Relaxed structures: R-3m PtCoO2(0001) on I4/mmm TiAl3(101)

8 cells of PtCoO2(0001) on 3 of TiAl3(101), with [14-50] along [1-3-1]; the film is strained by +1.7% and −4.0% in the plane and +0.7% along its normal. The learned potential PET-MAD placed the film on the substrate, for up to three pairs of terminations. DFT then relaxed up to 6 Å on each side of the interface, with the rest of the substrate held and the rest of the film rigid, and the same atoms of each slab alone.

The interface (36 Al, 16 Co, 32 O, 16 Pt and 12 Ti atoms), relaxed in r2SCAN+rVV10:
112
Lattice="5.7234 4.6806 0 -5.7234 4.6806 0 0 0 38.4" pbc="T T F"
Al -1.911 3.541 6.915
Al 1.904 3.541 6.915
Al -0.004 8.221 6.915
Al -0.003 1.861 7.657
Al -1.911 6.541 7.657
Al 1.905 6.541 7.657
Ti -3.818 4.689 8.494
Ti -0.002 4.689 8.494
Ti 3.814 4.689 8.494
Al -1.91 2.728 9.423
Al 1.905 2.728 9.423
Al -0.003 7.408 9.423
Al -0.002 0.776 10.264
Al -1.909 5.457 10.264
Al 1.906 5.457 10.264
Al -3.818 3.524 11.126
Al -0.003 3.524 11.126
Al 3.813 3.524 11.126
Ti -1.908 1.57 11.989
Ti 1.908 1.57 11.989
Ti 0 6.251 11.989
Al -1.908 4.299 12.86
Al 1.908 4.299 12.86
Al 0 8.98 12.86
Al 0 2.348 13.731
Al -1.908 7.028 13.731
Al 1.908 7.028 13.731
Al -3.814 5.088 14.608
Al -0.012 5.077 14.598
Al 3.828 5.075 14.595
Ti -1.898 3.145 15.477
Ti 1.909 3.13 15.484
Ti -0.006 7.825 15.468
Al 1.91 5.867 16.29
Al 0.001 1.188 16.379
Al -1.908 5.871 16.389
Al -3.827 3.965 17.247
Al 0.057 3.946 17.269
Al 3.774 3.943 17.272
Al -1.959 1.996 17.984
Al 0.064 6.664 17.997
Al 1.9 1.887 18.13
Ti -1.791 4.725 19.114
Ti 5.568 4.734 19.211
Ti 1.932 4.645 19.428
Al -0.161 2.681 19.677
Al -1.759 7.312 19.651
Al 1.927 7.591 19.72
Pt -3.785 6.143 20.631
Pt -2.281 3.777 21.463
Pt -0.937 6.092 21.521
Pt 0.545 8.464 21.511
Pt -0.817 1.421 21.562
Pt 0.579 3.852 21.565
Pt 3.443 3.875 21.553
Pt 1.989 6.116 21.561
O -0.871 1.437 23.709
O -2.293 3.78 23.681
O 0.564 3.776 23.708
O 3.426 3.776 23.702
O -3.73 6.121 23.701
O -0.862 6.119 23.694
O 1.996 6.115 23.711
O 0.561 8.462 23.691
Co 0.576 0.688 24.661
Co -0.873 3.028 24.671
Co 1.995 3.009 24.666
Co -2.308 5.369 24.652
Co 0.565 5.362 24.674
Co 3.425 5.361 24.677
Co -0.862 7.705 24.668
Co 1.998 7.711 24.665
O -2.3 2.275 25.654
O 0.563 2.27 25.655
O -3.726 4.614 25.651
O -0.867 4.614 25.654
O 1.995 4.61 25.659
O 4.856 4.61 25.656
O -2.296 6.949 25.652
O 0.567 6.956 25.653
Pt -2.295 2.266 27.655
Pt 0.567 2.266 27.655
Pt -3.725 4.607 27.655
Pt -0.864 4.607 27.655
Pt 1.998 4.607 27.655
Pt 4.86 4.607 27.655
Pt -2.295 6.947 27.655
Pt 0.567 6.947 27.655
O -2.289 2.26 29.626
O 0.573 2.26 29.626
O -3.72 4.601 29.626
O -0.858 4.601 29.626
O 2.004 4.601 29.626
O 4.865 4.601 29.626
O -2.289 6.941 29.626
O 0.573 6.941 29.626
Co -0.859 1.511 30.642
Co -2.29 3.851 30.642
Co 0.572 3.851 30.642
Co 3.433 3.851 30.642
Co -3.721 6.192 30.642
Co -0.859 6.192 30.642
Co 2.003 6.192 30.642
Co 0.572 8.532 30.642
O 0.572 0.75 31.529
O -3.721 3.09 31.529
O -0.859 3.09 31.529
O 2.002 3.09 31.529
O -2.29 5.431 31.529
O 0.571 5.431 31.529
O 3.433 5.431 31.529
O -0.859 7.771 31.529

The strained slab of R-3m PtCoO2(0001) alone (16 Co, 32 O and 16 Pt atoms), relaxed in r2SCAN+rVV10:
64
Lattice="5.7234 4.6806 0 -5.7234 4.6806 0 0 0 23.04" pbc="T T F"
Pt -0.867 1.444 6.61
Pt -2.297 3.784 6.61
Pt 0.564 3.784 6.61
Pt 3.426 3.784 6.61
Pt -3.728 6.124 6.61
Pt -0.866 6.124 6.61
Pt 1.995 6.124 6.61
Pt 0.564 8.465 6.61
O -0.867 1.426 8.64
O -2.298 3.767 8.64
O 0.564 3.767 8.64
O 3.426 3.767 8.64
O -3.729 6.106 8.64
O -0.867 6.106 8.64
O 1.995 6.106 8.64
O 0.564 8.447 8.64
Co 0.564 0.675 9.621
Co -0.867 3.015 9.62
Co 1.995 3.015 9.62
Co -2.298 5.355 9.621
Co 0.564 5.355 9.621
Co 3.426 5.355 9.621
Co -0.867 7.695 9.62
Co 1.995 7.695 9.62
O -2.298 2.262 10.607
O 0.564 2.263 10.607
O -3.729 4.602 10.607
O -0.867 4.602 10.607
O 1.995 4.602 10.607
O 4.856 4.602 10.607
O -2.298 6.943 10.607
O 0.564 6.943 10.607
Pt -2.296 2.255 12.612
Pt 0.566 2.255 12.612
Pt -3.727 4.596 12.612
Pt -0.865 4.596 12.612
Pt 1.997 4.596 12.612
Pt 4.858 4.596 12.612
Pt -2.296 6.936 12.612
Pt 0.566 6.936 12.612
O -2.29 2.25 14.583
O 0.572 2.25 14.583
O -3.721 4.59 14.583
O -0.859 4.59 14.583
O 2.002 4.59 14.583
O 4.864 4.59 14.583
O -2.29 6.93 14.583
O 0.572 6.93 14.583
Co -0.86 1.5 15.599
Co -2.291 3.84 15.599
Co 0.57 3.841 15.599
Co 3.432 3.84 15.599
Co -3.722 6.181 15.599
Co -0.861 6.181 15.599
Co 2.001 6.181 15.599
Co 0.57 8.521 15.599
O 0.57 0.739 16.486
O -3.722 3.079 16.486
O -0.861 3.079 16.486
O 2.001 3.079 16.486
O -2.292 5.42 16.486
O 0.57 5.42 16.486
O 3.432 5.42 16.486
O -0.861 7.76 16.486

The interface (36 Al, 16 Co, 32 O, 16 Pt and 12 Ti atoms), relaxed in r2SCAN+rVV10:
112
Lattice="5.7234 4.6806 0 -5.7234 4.6806 0 0 0 38.4" pbc="T T F"
Al -0.001 0.334 7.039
Al -1.909 5.015 7.039
Al 1.907 5.015 7.039
Ti -3.817 3.157 7.828
Ti -0.002 3.157 7.828
Ti 3.814 3.157 7.828
Al -3.815 5.902 8.65
Al 0 5.902 8.65
Al 3.816 5.902 8.65
Al -1.908 3.916 9.584
Al 1.908 3.916 9.584
Al 0 8.596 9.584
Al -0.002 1.968 10.423
Al -1.91 6.649 10.423
Al 1.905 6.649 10.423
Ti -3.816 4.698 11.303
Ti 0 4.698 11.303
Ti 3.816 4.698 11.303
Al -1.908 2.744 12.16
Al 1.908 2.744 12.16
Al 0 7.424 12.16
Al 0 0.792 13.031
Al -1.908 5.473 13.031
Al 1.908 5.473 13.031
Al -3.816 3.522 13.902
Al 0 3.522 13.902
Al 3.816 3.522 13.902
Ti 1.908 1.599 14.81
Ti 0.027 6.258 14.773
Ti 3.789 6.258 14.773
Al -1.882 4.32 15.649
Al 1.908 4.304 15.607
Al -0.026 9.001 15.649
Al -0.155 2.318 16.595
Al -1.753 6.998 16.595
Al 1.908 7.095 16.627
Al -3.816 5.14 17.226
Al 0.074 5.079 17.372
Al 3.741 5.079 17.371
Ti 1.908 3.043 17.963
Ti -2.204 3.385 18.715
Ti 0.296 8.065 18.714
Al 1.908 5.815 19.36
Al -0.771 1.275 19.486
Al -1.136 5.955 19.487
Al 0.293 3.739 19.689
Al 3.523 3.74 19.688
Al -3.815 5.63 19.657
Pt 1.908 7.601 21.163
Pt -1.033 2.868 21.444
Pt 1.908 2.862 21.417
Pt -0.875 7.549 21.444
Pt 0.427 0.503 21.455
Pt -2.335 5.183 21.456
Pt 0.509 5.257 21.471
Pt 3.307 5.257 21.471
O 1.908 7.557 23.546
O 0.467 0.531 23.591
O -0.965 2.877 23.588
O 1.908 2.873 23.564
O -2.375 5.212 23.591
O 0.482 5.218 23.622
O 3.334 5.218 23.622
O -0.943 7.557 23.588
Co -3.816 4.456 24.55
Co -2.395 2.127 24.564
Co 0.473 2.12 24.556
Co -0.953 4.464 24.575
Co 1.908 4.46 24.575
Co 4.769 4.464 24.575
Co -2.381 6.801 24.556
Co 0.487 6.807 24.564
O -2.391 3.714 25.546
O 0.475 3.704 25.548
O 3.34 3.704 25.548
O -3.816 6.048 25.54
O 0.483 8.395 25.546
O -0.955 1.376 25.55
O 1.908 6.049 25.552
O -0.953 6.057 25.55
Pt -0.951 1.365 27.551
Pt -2.382 3.706 27.551
Pt 0.48 3.706 27.551
Pt 3.342 3.706 27.551
Pt -3.813 6.046 27.551
Pt -0.951 6.046 27.551
Pt 1.911 6.046 27.551
Pt 0.48 8.386 27.551
O -0.945 1.36 29.521
O -2.376 3.7 29.521
O 0.486 3.7 29.521
O 3.348 3.7 29.521
O -3.807 6.04 29.521
O -0.945 6.04 29.521
O 1.917 6.04 29.521
O 0.486 8.38 29.521
Co 0.485 0.61 30.537
Co -0.946 2.95 30.537
Co 1.915 2.95 30.537
Co -2.377 5.291 30.537
Co 0.485 5.291 30.537
Co 3.346 5.291 30.537
Co -0.946 7.631 30.537
Co 1.916 7.631 30.537
O -2.377 2.189 31.424
O 0.484 2.189 31.424
O -3.808 4.53 31.424
O -0.947 4.53 31.424
O 1.915 4.53 31.424
O 4.777 4.53 31.424
O -2.377 6.87 31.424
O 0.484 6.87 31.424
